Relaxed structures from a DFT study of Sn substituting for Ru at the Σ5 (310)[001] symmetric tilt grain boundary in CsCl-type RuAl

They can include metastable forms and reference structures, such as a clean host or a free molecule. Learned potentials proposed many of the starting structures, and made any amorphous part.

A bicrystal and its third vector (Al78Ru77Sn), relaxed in r2SCAN:
156
Lattice="8.9491 0 0 0 9.4332 -0.0126 0.0001 -0.0334 25.1237" pbc="T T T"
Ru 1.493 8.682 0.612
Ru 4.476 8.681 0.613
Ru 7.459 8.682 0.612
Al 0.001 4.091 0.862
Al 2.983 4.093 0.859
Al 5.968 4.093 0.859
Ru 1.491 5.919 1.697
Ru 4.476 5.92 1.689
Ru 7.46 5.919 1.697
Al 0.001 0.98 1.967
Al 2.983 0.977 1.965
Al 5.969 0.977 1.965
Ru 1.493 2.957 2.542
Ru 4.476 2.955 2.535
Ru 7.458 2.957 2.542
Al 0.001 7.752 2.628
Al 2.984 7.751 2.628
Al 5.967 7.751 2.628
Al 0.001 4.798 3.627
Al 2.987 4.799 3.624
Al 5.964 4.799 3.624
Ru 1.492 0.099 3.693
Ru 4.476 0.1 3.69
Ru 7.459 0.099 3.693
Al 0.001 2.027 4.545
Al 2.986 2.026 4.543
Al 5.965 2.026 4.543
Ru 1.492 6.712 4.478
Ru 4.476 6.714 4.476
Ru 7.459 6.712 4.478
Ru 1.496 3.868 5.493
Ru 4.476 3.867 5.494
Ru 7.456 3.868 5.493
Al 0.001 8.547 5.557
Al 2.985 8.548 5.554
Al 5.966 8.548 5.554
Ru 1.497 1.036 6.437
Ru 4.476 1.038 6.448
Ru 7.454 1.036 6.437
Al 0.001 5.799 6.36
Al 2.99 5.802 6.355
Al 5.961 5.802 6.355
Al 0.001 2.88 7.387
Al 2.991 2.879 7.402
Al 5.96 2.879 7.402
Ru 1.499 7.616 7.417
Ru 4.476 7.624 7.419
Ru 7.453 7.616 7.417
Ru 1.503 4.832 8.222
Ru 4.476 4.825 8.227
Ru 7.449 4.832 8.222
Al 0.001 0.097 8.296
Al 2.994 0.116 8.323
Al 5.957 0.116 8.323
Al 0.001 6.609 9.313
Al 3 6.602 9.31
Al 5.952 6.602 9.31
Ru 1.49 1.981 9.364
Ru 4.476 2.012 9.445
Ru 7.461 1.981 9.363
Al 0.001 3.987 9.929
Al 2.98 3.966 9.998
Al 5.971 3.966 9.998
Ru 1.512 8.452 10.188
Ru 4.476 8.47 10.214
Ru 7.439 8.452 10.188
Al 0.001 0.689 10.959
Al 2.982 0.805 11.061
Al 5.969 0.805 11.061
Ru 1.499 5.596 11.377
Ru 4.476 5.583 11.373
Ru 7.452 5.596 11.376
Al 0.001 7.674 12.002
Al 2.969 7.665 12.004
Al 5.982 7.665 12.004
Ru 3.2 2.954 12.209
Ru 5.751 2.954 12.209
Sn 0.002 2.827 12.347
Ru 1.516 0.439 13.116
Ru 7.435 0.439 13.116
Ru 4.476 0.732 13.197
Al 3.011 5.333 13.449
Al 5.941 5.333 13.449
Al 0.001 5.412 13.497
Ru 1.541 3.521 14.299
Ru 7.411 3.52 14.299
Ru 4.476 3.451 14.369
Al 0.001 8.356 14.554
Al 3.004 8.37 14.555
Al 5.948 8.37 14.555
Al 0.001 1.63 15.194
Al 2.949 1.598 15.169
Al 6.002 1.598 15.169
Ru 1.508 6.417 15.207
Ru 4.476 6.408 15.193
Ru 7.444 6.417 15.207
Al 0.001 4.545 16.212
Al 2.979 4.559 16.24
Al 5.973 4.559 16.24
Ru 1.49 9.271 16.278
Ru 4.476 9.286 16.282
Ru 7.462 9.271 16.278
Ru 1.499 2.643 17.08
Ru 4.476 2.632 17.074
Ru 7.453 2.643 17.08
Al 0.001 7.345 17.157
Al 2.984 7.353 17.165
Al 5.968 7.353 17.165
Al 0.001 0.813 18.142
Ru 1.49 5.487 18.107
Ru 4.476 5.49 18.109
Ru 7.462 5.487 18.107
Al 2.978 0.806 18.154
Al 5.974 0.806 18.154
Al 0.001 3.561 18.967
Al 2.984 3.56 18.971
Al 5.968 3.56 18.971
Ru 1.488 8.324 19.043
Ru 4.476 8.322 19.039
Ru 7.463 8.324 19.043
Ru 1.488 1.734 20.016
Ru 4.476 1.737 20.016
Ru 7.464 1.734 20.016
Al 0.001 6.471 20.004
Al 2.982 6.474 20.002
Al 5.97 6.474 20.002
Ru 1.494 4.534 20.848
Ru 4.476 4.532 20.846
Ru 7.458 4.534 20.848
Al 0.001 9.24 20.915
Al 2.983 9.243 20.909
Al 5.969 9.243 20.909
Al 0.001 2.752 21.908
Al 2.982 2.751 21.906
Al 5.97 2.751 21.906
Ru 1.494 7.37 21.969
Ru 4.476 7.374 21.962
Ru 7.457 7.37 21.969
Al 0.001 5.408 22.622
Al 2.985 5.408 22.622
Al 5.966 5.408 22.622
Ru 1.493 0.879 22.79
Ru 4.476 0.879 22.788
Ru 7.458 0.879 22.79
Al 0.001 8.558 23.619
Al 2.986 8.559 23.618
Al 5.965 8.559 23.618
Ru 1.492 3.741 23.958
Ru 4.476 3.739 23.957
Ru 7.459 3.741 23.958
Al 0.001 1.707 24.566
Al 2.985 1.708 24.565
Al 5.967 1.708 24.565
Ru 0.001 6.465 24.82
Ru 2.975 6.467 24.817
Ru 5.977 6.467 24.817
